Relaxed surfaces of Cu4Ti3O8 (P2/m)

Miller indices refer to the conventional cell with roughly a = 5.1 Å, b = 6.1 Å, c = 6.0 Å, beta = 107.2°. A slab's termination, or an adsorbate's site, needn't be the most stable one. Unless it was free, the lattice is the bulk crystal's, which may come from another functional.

A (12-1) slab (20 Cu, 40 O and 15 Ti atoms), relaxed in r2SCAN with the first 21 atoms held:
75
Lattice="6.7429 0 0 1.2948 10.7463 0 0 0 25.9021" pbc="T T F"
O 1.064 7.374 11.044
O 6.371 9.945 11.003
O 2.625 4.431 11.098
O 1.394 2.607 12.32
O 5.686 7.839 12.414
O 4.249 10.41 12.373
O 6.973 5.147 12.537
Cu 5.381 4.313 12.894
Ti 6.028 9.723 12.948
Cu 3.371 1.665 12.951
Cu 6.743 1.665 12.951
Ti 2.009 4.353 12.954
Ti 7.39 7.038 12.951
Cu 2.657 9.763 13.009
O 7.807 8.929 13.365
O 3.788 3.666 13.529
O 2.352 6.237 13.488
O 5.349 0.722 13.583
O 5.413 9.646 14.804
O 1.667 4.131 14.899
O 6.973 6.702 14.858
O 4.377 6.825 7.226
Cu 3.593 8.464 7.385
O 2.64 10.02 7.42
O 6.891 1.779 7.563
Cu 2.718 6.122 7.683
O 5.536 4.395 7.787
Cu 5.285 1.043 8.085
O 1.041 5.424 8.051
Ti 5.833 6.193 8.135
Cu 1.232 9.042 8.051
Ti 1.781 0.868 8.219
Ti 7.083 3.54 8.244
O 3.639 0.411 8.541
O 2.218 2.827 8.584
O 6.604 8.007 8.596
Cu 1.691 5.845 9.912
O 5.463 6.263 9.948
O 1.56 0.712 10.025
O 6.921 3.318 10.039
O 4.282 8.837 10.047
Ti 6.062 8.057 10.409
Ti 4.697 10.65 10.419
Ti 2.066 2.692 10.482
Cu 2.663 8.107 10.465
Cu 5.329 2.699 10.648
Cu 4.136 5.272 10.602
O 3.736 1.852 10.907
O 3.007 1.478 14.995
Cu 1.414 0.63 15.254
Cu 3.902 8.804 15.3
Ti 4.676 0.638 15.42
Cu 5.374 5.97 15.437
Ti 3.341 3.427 15.483
Ti 1.976 6.019 15.493
O 6.565 0.012 15.863
O 5.183 2.618 15.877
O 3.756 5.239 15.855
O 2.575 7.814 15.954
Cu 6.347 8.231 15.99
O 4.525 0.503 17.318
O 1.433 6.07 17.306
O 3.104 2.919 17.361
Ti 4.962 2.462 17.683
Ti 7.697 10.536 17.658
Cu 1.458 2.287 17.817
Ti 2.205 7.883 17.767
Cu 6.805 5.035 17.851
O 6.997 8.652 17.852
O 2.501 9.681 18.116
Cu 5.32 7.954 18.219
O 6.595 1.551 18.339
O 5.398 4.056 18.483
Cu 4.445 5.612 18.517
O 3.661 7.251 18.676

A (100) slab (12 Cu, 24 O and 9 Ti atoms), relaxed in r2SCAN with the first 15 atoms held:
45
Lattice="5.982 0 0 0 6.0063 0 0 0 28.4083" pbc="T T F"
O 0 3.327 12.361
O 2.991 3.27 12.678
Cu 2.991 1.495 12.955
Ti 1.492 4.498 12.955
Ti 4.49 4.498 12.955
O 2.991 5.725 13.231
O 0 5.669 13.548
O 1.397 3.97 14.873
O 4.585 3.97 14.873
Cu 1.565 2.242 15.46
Cu 4.417 2.242 15.46
Ti 0 5.245 15.46
Cu 2.991 5.245 15.46
O 1.397 0.514 16.047
O 4.585 0.514 16.047
O 0 2.315 7.072
O 2.991 1.832 7.58
O 2.991 4.256 7.814
Cu 2.991 0.052 7.881
Ti 1.477 2.993 7.968
Ti 4.505 2.993 7.968
O 0 4.299 8.56
O 1.349 2.448 9.744
O 4.633 2.448 9.744
Cu 1.574 0.69 10.326
Cu 4.408 0.69 10.326
Ti 0 3.951 10.439
Cu 2.991 2.722 10.797
O 1.421 5.016 11.017
O 4.561 5.016 11.017
O 0 4.828 17.387
O 2.991 4.753 17.691
Cu 2.991 2.97 17.904
Ti 1.506 5.97 18
Ti 4.476 5.97 18
O 2.991 1.2 18.187
O 0 1.274 18.407
O 1.402 5.68 19.92
O 4.58 5.68 19.92
Ti 0 1.232 20.26
Cu 1.443 3.902 20.363
Cu 4.539 3.902 20.363
Cu 2.991 0.985 20.568
O 1.431 2.163 20.889
O 4.551 2.163 20.889
